Relaxed point defects in Cd2Hg2Te3Se (Pmm2)

Each is one defect in a periodic cell, named by the atoms that it adds and removes. Nearby atoms may have rearranged, and its site needn't be the most stable one. Unless it was free, the lattice is the bulk crystal's, which may come from another functional.

One Se vacancy (Cd12Hg12Se5Te18, charge +2), relaxed in r2SCAN+rVV10:
47
Lattice="0 9.0987 -6.3899 0 9.0987 6.3899 13.6546 0 0" pbc="T T T"
Cd 13.57 9.071 -6.36
Te 2.276 9.003 -4.823
Te 6.886 9.065 -4.768
Te 11.308 9.071 -4.766
Hg 2.275 6.656 -3.223
Hg 6.834 6.738 -3.192
Hg 11.35 6.735 -3.204
Hg 6.909 11.341 -3.199
Hg 11.313 11.352 -3.204
Hg 2.286 10.828 -2.777
Te 0.022 2.288 -1.551
Te 4.545 2.278 -1.569
Te 0.011 6.834 -1.572
Te 4.526 6.823 -1.554
Te 9.106 2.4 -1.548
Te 9.096 6.712 -1.536
Te 4.632 11.473 -1.535
Te 9.109 11.494 -1.503
Te 13.587 11.484 -1.544
Te 4.624 15.821 -1.537
Te 9.096 15.817 -1.498
Te 13.559 15.832 -1.529
Cd 5.229 4.548 -0.184
Cd 12.975 4.568 -0.186
Cd 9.109 9.091 -0.104
Cd 4.641 9.136 0.029
Cd 13.579 9.144 0.017
Cd 4.629 18.163 0.019
Cd 9.102 4.55 0.278
Cd 4.564 13.649 0.258
Cd 9.107 13.653 0.302
Cd 13.65 13.652 0.258
Te 6.901 9.116 1.626
Te 11.323 9.125 1.622
Te 2.278 9.188 1.564
Se 2.279 13.639 1.591
Se 6.817 13.65 1.653
Se 11.396 13.64 1.655
Se 6.907 4.537 1.753
Se 11.298 4.547 1.751
Hg 6.897 6.823 3.181
Hg 11.292 6.836 3.181
Hg 11.376 11.447 3.197
Hg 2.276 11.521 3.173
Hg 6.852 11.451 3.183
Hg 2.263 7.366 3.623
Cd 9.098 9.126 6.284

One Se vacancy (Cd12Hg12Se5Te18, charge -2), relaxed in r2SCAN+rVV10:
47
Lattice="0 9.0987 -6.3899 0 9.0987 6.3899 13.6546 0 0" pbc="T T T"
Cd 0.124 9.095 -6.28
Cd 9.063 9.123 -6.321
Te 6.736 9.055 -4.724
Te 11.386 9.194 -4.731
Te 2.328 9.249 -4.551
Hg 11.385 6.783 -3.266
Hg 2.27 6.759 -3.246
Hg 6.754 6.736 -3.072
Hg 6.695 11.351 -2.984
Hg 11.562 11.451 -2.928
Te 0.383 11.559 -1.725
Te 4.188 15.751 -1.702
Te 4.563 2.227 -1.553
Te 9.078 2.371 -1.508
Te 9.123 6.736 -1.508
Te 13.617 6.882 -1.542
Te 4.344 11.387 -1.516
Te 9.118 11.43 -1.491
Te 0.226 15.916 -1.511
Te 9.105 15.879 -1.491
Te 0.069 2.437 -1.399
Te 4.471 6.66 -1.379
Cd 0.133 9.328 -0.048
Cd 4.412 17.989 -0.031
Cd 4.435 9.106 0.102
Cd 9.132 9.082 0.063
Cd 13.644 13.638 0.139
Cd 4.568 13.656 0.147
Cd 13.384 4.713 0.232
Cd 4.819 4.375 0.25
Cd 9.111 4.555 0.316
Cd 9.102 13.654 0.273
Se 2.275 13.654 1.63
Te 6.817 8.998 1.659
Te 11.465 9.137 1.65
Se 11.405 13.619 1.657
Se 6.805 13.664 1.666
Se 6.934 4.503 1.822
Se 11.29 4.595 1.821
Te 2.216 8.945 1.809
Hg 3.039 3.214 2.087
Hg 1.505 5.881 2.093
Hg 2.273 11.43 3.115
Hg 6.813 11.396 3.144
Hg 11.438 11.442 3.309
Hg 11.532 6.845 3.402
Hg 6.658 6.73 3.461

One Te vacancy (Cd12Hg12Se6Te17, charge +2), relaxed in r2SCAN+rVV10:
47
Lattice="0 9.0987 -6.3899 0 9.0987 6.3899 13.6546 0 0" pbc="T T T"
Cd 9.104 9.103 -6.341
Te 6.817 9.088 -4.685
Te 11.393 9.1 -4.687
Hg 6.898 6.652 -3.228
Hg 11.307 6.665 -3.235
Hg 6.898 11.516 -3.241
Hg 11.301 11.534 -3.241
Hg 2.279 6.123 -2.79
Hg 2.269 12.083 -2.782
Te 0.022 2.439 -1.558
Te 13.579 6.765 -1.551
Te 4.627 11.443 -1.551
Te 4.536 15.772 -1.551
Te 9.099 2.331 -1.511
Te 4.525 2.429 -1.54
Te 4.625 6.757 -1.542
Te 9.102 6.776 -1.526
Te 9.099 11.433 -1.531
Te 13.565 11.451 -1.544
Te 0.027 15.785 -1.529
Te 9.104 15.875 -1.509
Cd 0.004 9.106 -0.016
Cd 4.556 9.103 -0.013
Cd 9.109 9.105 0.016
Cd 9.108 4.559 0.189
Cd 9.102 13.645 0.19
Cd 4.624 4.592 0.284
Cd 13.593 4.598 0.271
Cd 4.618 13.609 0.274
Cd 13.589 13.611 0.286
Se 2.277 4.623 1.576
Se 6.877 4.588 1.641
Se 11.343 4.6 1.638
Te 2.279 9.093 1.594
Te 6.82 9.1 1.639
Te 11.399 9.092 1.641
Se 2.279 13.574 1.581
Se 6.868 13.598 1.639
Se 11.335 13.603 1.642
Hg 2.27 6.813 3.178
Hg 6.86 6.764 3.21
Hg 11.363 6.762 3.226
Hg 2.282 11.37 3.171
Hg 6.846 11.426 3.221
Hg 11.346 11.423 3.212
Cd 5.064 9.097 5.984
Cd 13.146 9.12 5.985

One Te vacancy (Cd12Hg12Se6Te17, charge -2), relaxed in r2SCAN+rVV10:
47
Lattice="0 9.0987 -6.3899 0 9.0987 6.3899 13.6546 0 0" pbc="T T T"
Cd 9.107 9.113 -6.321
Te 6.876 9.067 -4.596
Te 11.338 9.139 -4.592
Hg 2.934 7.61 -4.391
Hg 1.616 10.55 -4.409
Hg 6.686 6.654 -3.006
Hg 11.567 6.72 -2.95
Hg 11.544 11.548 -2.997
Hg 6.652 11.465 -2.947
Te 0.383 6.859 -1.729
Te 4.188 11.355 -1.715
Te 4.309 6.704 -1.574
Te 0.268 11.503 -1.578
Te 9.116 2.362 -1.487
Te 13.622 2.485 -1.517
Te 9.115 6.723 -1.503
Te 9.103 11.494 -1.51
Te 4.568 15.729 -1.513
Te 9.093 15.854 -1.473
Te 0.09 15.954 -1.353
Te 4.456 2.24 -1.332
Cd 0.023 9.119 -0.102
Cd 4.536 9.086 -0.095
Cd 9.106 9.109 0.006
Cd 13.545 0.179 0.071
Cd 4.622 18.014 0.116
Cd 0.105 4.809 0.197
Cd 4.45 13.405 0.21
Cd 4.446 4.616 0.311
Cd 9.14 4.562 0.34
Cd 0.107 13.585 0.313
Cd 9.056 13.646 0.342
Te 6.796 9.107 1.648
Te 11.418 9.08 1.646
Se 6.811 4.489 1.667
Se 11.465 4.618 1.689
Te 2.275 9.104 1.668
Se 6.742 13.575 1.704
Se 11.393 13.714 1.662
Se 2.222 4.444 1.764
Se 2.323 13.754 1.783
Hg 2.277 6.701 3.159
Hg 6.821 6.707 3.179
Hg 2.283 11.49 3.182
Hg 11.383 11.479 3.153
Hg 11.459 6.767 3.34
Hg 6.736 11.404 3.35

One interstitial Se atom (Cd12Hg12Se7Te18, charge -2), relaxed in r2SCAN+rVV10:
49
Lattice="0 9.0987 -6.3899 0 9.0987 6.3899 13.6546 0 0" pbc="T T T"
Cd 9.123 9.231 -6.237
Te 2.276 9.152 -4.815
Te 6.693 8.875 -4.71
Te 11.536 8.891 -4.693
Se 9.123 11.479 -4.677
Hg 2.276 6.75 -3.39
Hg 6.97 11.484 -3.152
Hg 6.751 6.622 -3.103
Hg 11.428 6.626 -3.111
Hg 2.285 11.381 -3.09
Hg 11.248 11.54 -3.125
Te 4.647 2.345 -1.569
Te 13.551 2.365 -1.558
Te 0.125 6.714 -1.575
Te 4.417 6.713 -1.561
Te 4.64 11.427 -1.582
Te 13.583 11.432 -1.577
Te 9.094 6.679 -1.523
Te 0.127 15.827 -1.517
Te 4.423 15.821 -1.514
Te 9.102 15.937 -1.451
Te 9.099 11.401 -1.085
Cd 0 9.059 -0.082
Cd 4.55 9.066 -0.074
Cd 9.104 8.942 0.144
Cd 4.471 4.547 0.215
Cd 0.089 4.572 0.228
Cd 0.061 13.614 0.212
Cd 4.509 13.605 0.209
Cd 9.091 4.55 0.291
Cd 9.111 13.757 0.333
Se 6.618 4.738 1.63
Se 11.583 4.767 1.625
Te 6.74 8.956 1.647
Te 11.467 8.966 1.647
Te 2.273 9.139 1.591
Se 6.76 13.644 1.604
Se 11.461 13.646 1.602
Se 2.284 4.446 1.672
Se 2.285 13.522 1.66
Hg 2.277 6.727 3.048
Hg 6.886 11.38 3
Hg 11.318 11.387 3.003
Hg 6.787 6.69 3.368
Hg 11.42 6.706 3.376
Hg 2.269 11.371 3.377
Te 9.101 11.437 4.624
Cd 4.56 9.088 6.34
Cd 13.647 9.099 6.331

One interstitial Se atom (Cd12Hg12Se7Te18, charge -1, atomic moments summing to 0.7 μB), relaxed in r2SCAN+rVV10:
49
Lattice="0 9.0987 -6.3899 0 9.0987 6.3899 13.6546 0 0" pbc="T T T"
Cd 9.118 9.07 -6.241
Te 2.266 9.144 -4.765
Te 6.687 8.849 -4.705
Te 11.534 8.86 -4.69
Hg 2.277 6.738 -3.343
Hg 6.849 11.439 -3.263
Hg 11.38 11.478 -3.277
Hg 6.73 6.575 -3.114
Hg 11.447 6.572 -3.116
Hg 2.28 11.395 -3.072
Te 9.092 6.684 -1.552
Te 4.619 11.436 -1.554
Te 13.596 11.44 -1.553
Te 4.585 2.356 -1.523
Te 13.636 2.374 -1.514
Te 0.108 6.724 -1.55
Te 4.436 6.731 -1.533
Te 0.1 15.832 -1.507
Te 4.451 15.838 -1.502
Te 9.097 15.877 -1.511
Te 9.116 11.409 -1.364
Cd 9.111 8.999 0.018
Cd 4.562 9.083 -0.033
Cd 13.643 9.075 -0.049
Cd 4.472 4.575 0.24
Cd 0.01 13.625 0.233
Cd 4.549 13.622 0.228
Cd 9.103 13.689 0.248
Cd 0.096 4.598 0.256
Cd 9.083 4.648 0.336
Se 9.109 2.352 1.599
Se 11.57 4.753 1.648
Te 6.81 9.049 1.63
Te 2.27 9.112 1.608
Te 11.408 9.052 1.636
Se 2.282 13.561 1.635
Se 6.811 13.579 1.619
Se 11.398 13.579 1.616
Se 2.287 4.461 1.697
Se 6.627 4.735 1.667
Hg 2.28 6.719 3.102
Hg 6.828 11.39 3.162
Hg 11.399 11.392 3.167
Hg 6.756 6.779 3.312
Hg 11.44 6.777 3.32
Hg 2.279 11.398 3.281
Te 9.11 11.408 4.754
Cd 0.018 9.093 6.348
Cd 4.523 9.091 6.368

One interstitial Te atom (Cd12Hg12Se6Te19, charge -2), relaxed in r2SCAN+rVV10:
49
Lattice="0 9.0987 -6.3899 0 9.0987 6.3899 13.6546 0 0" pbc="T T T"
Cd 9.13 9.176 -6.334
Te 2.245 9.3 -5.029
Te 6.806 9.152 -4.739
Te 11.407 9.209 -4.701
Hg 2.265 6.959 -3.56
Hg 6.711 6.842 -3.11
Hg 11.43 6.872 -3.134
Hg 2.292 11.322 -3.073
Hg 7.138 11.337 -2.889
Hg 11.198 11.458 -2.792
Te 0.182 6.751 -1.713
Te 4.337 6.816 -1.669
Te 13.532 2.418 -1.615
Te 4.628 2.476 -1.607
Te 9.078 6.929 -1.623
Te 4.658 11.461 -1.565
Te 13.635 11.387 -1.47
Te 0.021 15.774 -1.472
Te 4.408 15.837 -1.383
Te 9.022 15.865 -1.415
Te 9.114 10.956 -0.735
Cd 9.291 4.589 -0.103
Cd 13.525 8.952 -0.007
Cd 4.691 9.069 -0.045
Cd 0.269 4.513 0.184
Cd 4.339 4.601 0.213
Cd 9.08 13.553 0.227
Cd 0.07 13.591 0.308
Cd 4.5 13.57 0.311
Cd 9.134 8.584 0.723
Se 11.709 5.557 0.946
Se 6.635 5.355 1.02
Te 2.291 9.143 1.528
Se 6.792 13.783 1.638
Se 11.398 13.819 1.593
Se 2.283 13.559 1.736
Se 2.289 4.53 1.831
Te 11.598 8.946 2.01
Te 6.633 8.954 1.957
Te 9.151 3.813 2.56
Hg 11.298 11.525 2.869
Hg 6.886 11.5 2.965
Hg 2.24 6.889 3.167
Hg 11.311 6.176 3.435
Hg 6.655 6.307 3.41
Hg 2.257 11.308 3.36
Te 9.119 11.411 4.709
Cd 13.497 9.14 6.245
Cd 4.656 9.23 6.28

One interstitial Te atom (Cd12Hg12Se6Te19, charge -1, atomic moments summing to 0.7 μB), loosely relaxed in r2SCAN+rVV10:
49
Lattice="0 9.0987 -6.3899 0 9.0987 6.3899 13.6546 0 0" pbc="T T T"
Cd 9.132 9.172 -6.333
Te 2.261 9.224 -4.952
Te 6.808 9.098 -4.761
Te 11.424 9.14 -4.734
Te 9.068 12.817 -3.677
Hg 2.261 6.888 -3.451
Hg 2.272 11.371 -3.156
Hg 6.694 6.802 -3.131
Hg 11.472 6.821 -3.139
Hg 7.018 11.186 -2.871
Hg 11.196 11.279 -2.856
Te 9.09 6.826 -1.707
Te 9.13 2.316 -1.623
Te 4.614 2.432 -1.586
Te 13.558 2.419 -1.596
Te 0.161 6.77 -1.638
Te 4.376 6.818 -1.616
Te 4.585 11.471 -1.553
Te 13.629 11.437 -1.527
Te 0.034 15.802 -1.484
Te 4.436 15.844 -1.436
Te 9.037 15.894 -1.411
Te 9.103 11.054 -0.761
Cd 9.217 4.564 -0.004
Cd 13.576 9.043 -0.023
Cd 4.63 9.104 -0.02
Cd 0.207 4.535 0.202
Cd 4.437 4.586 0.198
Cd 0.056 13.612 0.282
Cd 4.523 13.613 0.288
Cd 9.088 13.649 0.297
Cd 9.15 8.542 0.509
Se 6.751 5.381 1.03
Se 11.574 5.455 1.009
Te 2.279 9.153 1.575
Se 11.416 13.772 1.613
Se 2.315 4.545 1.748
Se 2.286 13.588 1.693
Se 6.789 13.74 1.653
Te 6.725 9.039 1.838
Te 11.535 8.989 1.892
Hg 11.317 11.509 2.965
Hg 6.884 11.5 3.072
Hg 2.244 6.849 3.153
Hg 2.259 11.383 3.323
Hg 11.324 6.376 3.426
Hg 6.704 6.511 3.375
Cd 4.616 9.194 6.304
Cd 13.571 9.152 6.262

One interstitial Hg atom (Cd12Hg13Se6Te18, charge +2), relaxed in r2SCAN+rVV10:
49
Lattice="0 9.0987 -6.3899 0 9.0987 6.3899 13.6546 0 0" pbc="T T T"
Te 2.281 9.11 -4.76
Te 6.81 9.113 -4.756
Te 11.37 9.011 -4.667
Hg 2.327 6.764 -3.218
Hg 6.77 6.767 -3.215
Hg 2.345 11.439 -3.207
Hg 6.769 11.451 -3.212
Hg 11.386 6.451 -2.967
Hg 11.379 11.465 -3.001
Te 0.091 2.363 -1.605
Te 9.015 2.357 -1.596
Te 9.044 6.78 -1.553
Te 0.071 11.471 -1.552
Te 4.554 2.362 -1.464
Te 0.064 6.783 -1.544
Te 4.549 6.76 -1.532
Te 4.558 11.459 -1.513
Te 9.036 11.47 -1.547
Te 0.035 15.814 -1.538
Te 4.548 15.843 -1.532
Te 9.057 15.811 -1.536
Cd 0.009 9.14 -0.036
Cd 4.548 9.103 -0.022
Cd 9.092 9.131 -0.04
Cd 0.039 18.145 -0.021
Cd 9.05 18.138 -0.017
Cd 4.547 18.164 -0.014
Hg 11.386 2.297 0.076
Cd 0.075 4.628 0.243
Cd 4.55 4.609 0.25
Cd 9.032 4.631 0.24
Cd 0.017 13.631 0.236
Cd 9.087 13.631 0.24
Cd 4.552 13.662 0.225
Se 6.806 4.547 1.647
Te 2.265 9.056 1.627
Te 6.835 9.06 1.622
Te 11.377 9.064 1.586
Se 11.38 13.646 1.6
Se 2.28 13.675 1.632
Se 6.823 13.677 1.635
Se 2.298 4.54 1.653
Se 11.38 4.602 1.67
Hg 2.545 11.439 3.013
Hg 6.567 11.442 3.013
Hg 11.374 11.418 3.064
Hg 2.305 6.717 3.203
Hg 6.786 6.722 3.2
Hg 11.371 6.904 3.359

One interstitial Hg atom (Cd12Hg13Se6Te18, charge +1, atomic moments summing to 0.7 μB), relaxed in r2SCAN+rVV10:
49
Lattice="0 9.0987 -6.3899 0 9.0987 6.3899 13.6546 0 0" pbc="T T T"
Cd 9.082 9.099 -6.388
Te 2.276 9.106 -4.757
Te 6.815 9.105 -4.747
Te 11.367 8.934 -4.617
Hg 6.809 6.746 -3.21
Hg 2.293 6.753 -3.209
Hg 2.339 11.436 -3.201
Hg 6.775 11.451 -3.209
Hg 11.379 11.44 -3.06
Hg 11.384 6.507 -3.022
Te 0.145 2.366 -1.647
Te 8.961 2.36 -1.643
Te 4.552 6.736 -1.557
Te 0.053 11.47 -1.557
Te 9.053 11.465 -1.552
Te 4.538 15.864 -1.559
Te 4.557 2.364 -1.491
Te 0.048 6.746 -1.51
Te 9.058 6.743 -1.517
Te 4.56 11.457 -1.511
Te 0.028 15.859 -1.503
Te 9.058 15.855 -1.508
Cd -0.001 0.006 0.004
Cd -0.001 9.127 -0.042
Cd 4.563 9.078 -0.049
Cd 9.106 9.118 -0.041
Hg 11.383 2.315 0.096
Cd 4.547 4.587 0.245
Cd 0.006 13.644 0.229
Cd 9.099 13.642 0.228
Cd 4.541 13.686 0.202
Cd 0.041 4.573 0.257
Cd 9.076 4.574 0.258
Se 6.816 4.545 1.645
Te 2.281 9.052 1.587
Te 6.833 9.054 1.603
Te 11.382 9.086 1.602
Se 11.378 13.618 1.603
Se 2.282 13.679 1.611
Se 6.814 13.685 1.595
Se 2.291 4.539 1.658
Se 11.385 4.67 1.747
Hg 2.471 11.432 3.035
Hg 6.638 11.45 3.03
Hg 11.379 11.421 3.129
Hg 2.266 6.734 3.194
Hg 6.809 6.726 3.2
Hg 11.37 6.88 3.344
Cd 4.55 9.085 6.372

One interstitial Cd atom (Cd13Hg12Se6Te18, charge +2), relaxed in r2SCAN+rVV10:
49
Lattice="0 9.0987 -6.3899 0 9.0987 6.3899 13.6546 0 0" pbc="T T T"
Te 2.282 9.105 -4.762
Te 6.812 9.108 -4.758
Te 11.377 9.026 -4.69
Hg 2.327 6.762 -3.215
Hg 6.769 6.764 -3.216
Hg 2.34 11.434 -3.209
Hg 6.773 11.443 -3.21
Hg 11.382 6.449 -2.976
Hg 11.382 11.448 -3.01
Te 0.081 2.363 -1.587
Te 9.02 2.357 -1.582
Te 9.045 6.789 -1.555
Te 0.069 11.474 -1.551
Te 4.552 2.363 -1.466
Te 0.058 6.794 -1.549
Te 4.55 6.759 -1.531
Te 4.557 11.457 -1.517
Te 9.043 11.472 -1.549
Te 0.033 15.807 -1.542
Te 4.547 15.842 -1.528
Te 9.059 15.807 -1.537
Cd 0.009 9.144 -0.032
Cd 4.552 9.103 -0.022
Cd 9.095 9.137 -0.037
Cd 0.043 18.141 -0.027
Cd 9.053 18.137 -0.02
Cd 4.549 18.167 -0.015
Cd 11.381 2.327 0.086
Cd 0.092 4.64 0.232
Cd 4.55 4.607 0.249
Cd 9.012 4.64 0.231
Cd 0.014 13.63 0.241
Cd 9.089 13.629 0.243
Cd 4.549 13.658 0.225
Se 11.38 4.569 1.64
Te 2.267 9.056 1.625
Te 6.839 9.059 1.623
Te 11.379 9.074 1.592
Se 11.379 13.631 1.607
Se 2.278 13.673 1.634
Se 6.823 13.675 1.633
Se 2.302 4.541 1.657
Se 6.801 4.546 1.654
Hg 2.542 11.437 3.014
Hg 6.563 11.442 3.012
Hg 11.374 11.417 3.1
Hg 2.308 6.721 3.203
Hg 6.783 6.725 3.203
Hg 11.371 6.914 3.358

Te in place of one Cd atom (Cd11Hg12Se6Te19, charge +1, atomic moments summing to 0.6 μB), relaxed in r2SCAN+rVV10:
48
Lattice="0 9.0987 -6.3899 0 9.0987 6.3899 13.6546 0 0" pbc="T T T"
Cd 4.578 9.095 -6.359
Cd 9.177 9.1 -6.385
Te 6.889 9.094 -4.752
Te 11.511 9.097 -4.814
Te 2.445 9.074 -4.475
Hg 6.823 6.736 -3.211
Hg 11.326 6.793 -3.206
Hg 6.811 11.437 -3.195
Hg 11.318 11.392 -3.204
Hg 2.236 11.602 -3.072
Hg 2.24 6.559 -3.026
Te 13.579 2.562 -1.715
Te 13.566 15.679 -1.665
Te 4.51 2.333 -1.511
Te 9.029 2.353 -1.502
Te 4.58 6.739 -1.514
Te 9.08 6.75 -1.536
Te 13.586 6.749 -1.5
Te 4.558 11.458 -1.521
Te 9.077 11.451 -1.538
Te 13.59 11.469 -1.519
Te 4.52 15.862 -1.517
Te 9.033 15.851 -1.505
Cd 0.032 9.115 -0.013
Cd 4.536 9.101 -0.012
Cd 9.087 9.1 -0.029
Cd 4.61 4.536 0.234
Cd 9.099 4.563 0.24
Cd 9.09 13.638 0.233
Cd 4.603 13.66 0.228
Cd 13.624 4.581 0.305
Cd 13.633 13.613 0.312
Se 2.295 4.527 1.59
Te 6.819 9.096 1.626
Te 11.379 9.107 1.605
Se 2.299 13.665 1.6
Se 6.844 4.55 1.665
Se 11.353 4.528 1.667
Te 2.272 9.078 1.659
Se 6.836 13.627 1.661
Se 11.349 13.671 1.653
Hg 11.169 6.767 3.127
Hg 11.162 11.445 3.135
Hg 2.319 11.467 3.14
Hg 2.295 6.686 3.174
Hg 6.775 6.758 3.192
Hg 6.767 11.421 3.204
Te 0.582 9.127 6.02

Hg in place of one Se atom (Cd12Hg13Se5Te18, charge +2), relaxed in r2SCAN+rVV10:
48
Lattice="0 9.0987 -6.3899 0 9.0987 6.3899 13.6546 0 0" pbc="T T T"
Te 2.27 8.949 -4.849
Te 6.849 9.023 -4.786
Te 11.324 9.022 -4.772
Hg 2.299 6.62 -3.205
Hg 6.808 6.718 -3.167
Hg 11.351 6.705 -3.154
Hg 6.936 11.288 -3.207
Hg 11.306 11.328 -3.248
Hg 2.291 10.886 -2.901
Te 13.637 2.265 -1.558
Te 0.03 6.797 -1.55
Te 4.622 11.474 -1.588
Te 13.6 11.492 -1.604
Te 4.577 15.77 -1.599
Te 13.567 15.785 -1.581
Te 9.113 2.383 -1.526
Te 9.08 6.694 -1.526
Te 4.52 6.777 -1.505
Te 9.127 11.487 -1.513
Te 9.071 15.81 -1.518
Cd 13.171 4.537 -0.062
Cd 9.127 9.082 -0.117
Cd 5.046 4.485 -0.05
Cd 4.626 9.151 -0.007
Cd 13.605 9.158 -0.035
Cd 4.601 18.114 -0.041
Cd 13.576 18.119 -0.012
Cd 0.008 13.629 0.241
Cd 4.551 13.625 0.241
Cd 9.096 4.539 0.292
Cd 9.107 13.652 0.302
Hg 2.29 4.38 1.485
Te 2.28 9.192 1.538
Te 6.894 9.117 1.596
Te 11.353 9.125 1.598
Se 2.28 13.601 1.602
Se 11.407 13.646 1.643
Se 6.805 13.65 1.642
Se 11.321 4.545 1.74
Se 6.886 4.51 1.761
Hg 6.871 6.823 3.156
Hg 11.264 6.842 3.172
Hg 6.911 11.446 3.153
Hg 11.337 11.447 3.167
Hg 2.271 11.494 3.238
Hg 2.237 7.221 3.453
Te 4.587 11.351 4.793
Cd 9.095 9.099 6.295

Hg in place of one Se atom (Cd12Hg13Se5Te18, charge -2), relaxed in r2SCAN+rVV10:
48
Lattice="0 9.0987 -6.3899 0 9.0987 6.3899 13.6546 0 0" pbc="T T T"
Te 6.779 9.2 -4.762
Te 11.43 9.143 -4.743
Te 2.266 9.162 -4.578
Hg 2.304 6.714 -3.239
Hg 6.804 6.824 -3.248
Hg 11.445 6.795 -3.165
Hg 6.709 11.436 -2.954
Hg 11.506 11.393 -2.968
Te 0.309 15.838 -1.653
Te 9.099 6.755 -1.561
Te 4.276 15.866 -1.601
Te 0.053 2.322 -1.525
Te 4.559 2.389 -1.544
Te 9.088 2.392 -1.546
Te 0.04 6.772 -1.451
Te 4.588 6.798 -1.524
Te 0.218 11.411 -1.494
Te 9.111 11.447 -1.462
Te 4.342 11.466 -1.495
Te 9.117 15.902 -1.469
Cd 9.109 0.07 0.047
Cd 9.092 9.068 0.029
Cd 0.115 18.092 0.001
Cd 4.432 18.155 -0.015
Cd 13.108 4.525 0.08
Cd 0.067 9.133 0.132
Cd 4.421 9.162 0.068
Cd 13.595 13.702 0.142
Cd 4.601 13.72 0.171
Cd 4.802 4.603 0.254
Cd 9 4.583 0.253
Cd 9.114 13.684 0.282
Te 6.793 9.035 1.64
Se 2.261 13.703 1.571
Te 11.362 9.062 1.687
Se 6.831 13.666 1.662
Se 11.398 13.666 1.681
Se 6.92 4.575 1.835
Se 11.124 4.558 1.811
Hg 2.931 6.097 1.83
Hg 3.419 2.834 1.943
Te 2.259 9.012 1.859
Hg 0.835 4.055 2.447
Hg 2.325 11.521 3.053
Hg 6.787 11.394 3.167
Hg 11.417 11.431 3.227
Hg 6.693 6.797 3.449
Hg 11.534 6.771 3.427

Hg in place of one Se atom (Cd12Hg13Se5Te18, charge -4), relaxed in r2SCAN+rVV10:
48
Lattice="0 9.0987 -6.3899 0 9.0987 6.3899 13.6546 0 0" pbc="T T T"
Cd 4.489 9.085 -6.367
Te 6.853 9.209 -4.778
Te 11.39 9.204 -4.757
Te 2.303 9.272 -4.581
Hg 2.314 6.769 -3.285
Hg 6.758 6.808 -3.291
Hg 11.484 6.801 -3.237
Hg 6.674 11.436 -2.968
Hg 11.504 11.459 -2.982
Hg 2.271 13.651 -2.654
Te 9.12 2.378 -1.628
Te 13.601 2.407 -1.581
Te 9.105 6.667 -1.633
Te 4.545 2.367 -1.547
Te 4.616 6.628 -1.547
Te 13.65 6.655 -1.511
Te 4.339 11.312 -1.517
Te 0.196 11.363 -1.536
Te 9.097 11.399 -1.477
Te 0.187 15.946 -1.52
Te 4.377 15.883 -1.522
Te 9.087 15.862 -1.467
Cd 9.074 8.975 -0.05
Cd 0.091 0.053 0.031
Cd 9.129 0.077 -0.032
Cd 4.458 9 0.028
Cd 0.064 9.06 0.01
Cd 4.595 13.594 0.137
Cd 13.623 13.652 0.127
Cd 9.105 4.524 0.243
Cd 9.105 13.626 0.263
Cd 4.615 4.443 0.474
Cd 13.568 4.535 0.478
Hg 2.167 3.06 1.234
Hg 2.381 6.006 1.208
Te 11.352 8.94 1.59
Te 6.82 8.959 1.622
Se 6.83 13.61 1.632
Se 11.386 13.628 1.622
Se 2.278 13.652 1.587
Se 6.943 4.496 1.769
Se 11.253 4.554 1.786
Te 2.245 8.879 1.798
Hg 2.237 11.395 3.037
Hg 11.449 11.325 3.084
Hg 6.749 11.342 3.172
Hg 6.696 6.689 3.373
Hg 11.5 6.722 3.426

Hg in place of one Se atom (Cd12Hg13Se5Te18, charge -1, atomic moments summing to 0.6 μB), loosely relaxed in r2SCAN+rVV10:
48
Lattice="0 9.0987 -6.3899 0 9.0987 6.3899 13.6546 0 0" pbc="T T T"
Cd 0.056 9.09 -6.296
Cd 9.076 9.132 -6.349
Te 6.734 9.141 -4.782
Te 11.372 9.171 -4.713
Te 2.265 9.219 -4.563
Hg 2.33 6.683 -3.264
Hg 6.827 6.795 -3.229
Hg 11.434 6.786 -3.197
Hg 6.73 11.375 -2.976
Hg 11.53 11.432 -2.949
Te 4.598 2.338 -1.564
Te 9.1 2.352 -1.558
Te 9.105 6.745 -1.56
Te 4.328 11.447 -1.566
Te 0.29 11.467 -1.583
Te 4.349 15.809 -1.566
Te 0.05 2.345 -1.503
Te 4.574 6.737 -1.521
Te 0.05 6.786 -1.509
Te 9.111 11.429 -1.477
Te 0.292 15.91 -1.513
Te 9.146 15.875 -1.475
Cd 4.433 9.138 0.002
Cd 9.096 9.06 0.032
Cd 0.056 9.174 0.019
Cd 4.383 18.149 -0.025
Cd 13.114 4.563 0.077
Cd 4.763 4.526 0.225
Cd 8.984 4.547 0.215
Cd 4.576 13.618 0.196
Cd 13.562 13.663 0.152
Cd 9.092 13.653 0.274
Te 6.773 8.997 1.621
Se 2.246 13.629 1.579
Te 11.403 9.06 1.656
Se 6.807 13.645 1.659
Se 11.372 13.642 1.684
Se 6.898 4.519 1.805
Se 11.104 4.577 1.801
Te 2.247 8.967 1.773
Hg 3.227 2.946 1.999
Hg 3.205 6.155 2.041
Hg 0.776 4.615 2.557
Hg 6.843 11.366 3.123
Hg 2.324 11.476 3.149
Hg 11.426 11.405 3.217
Hg 6.762 6.743 3.424
Hg 11.571 6.802 3.431
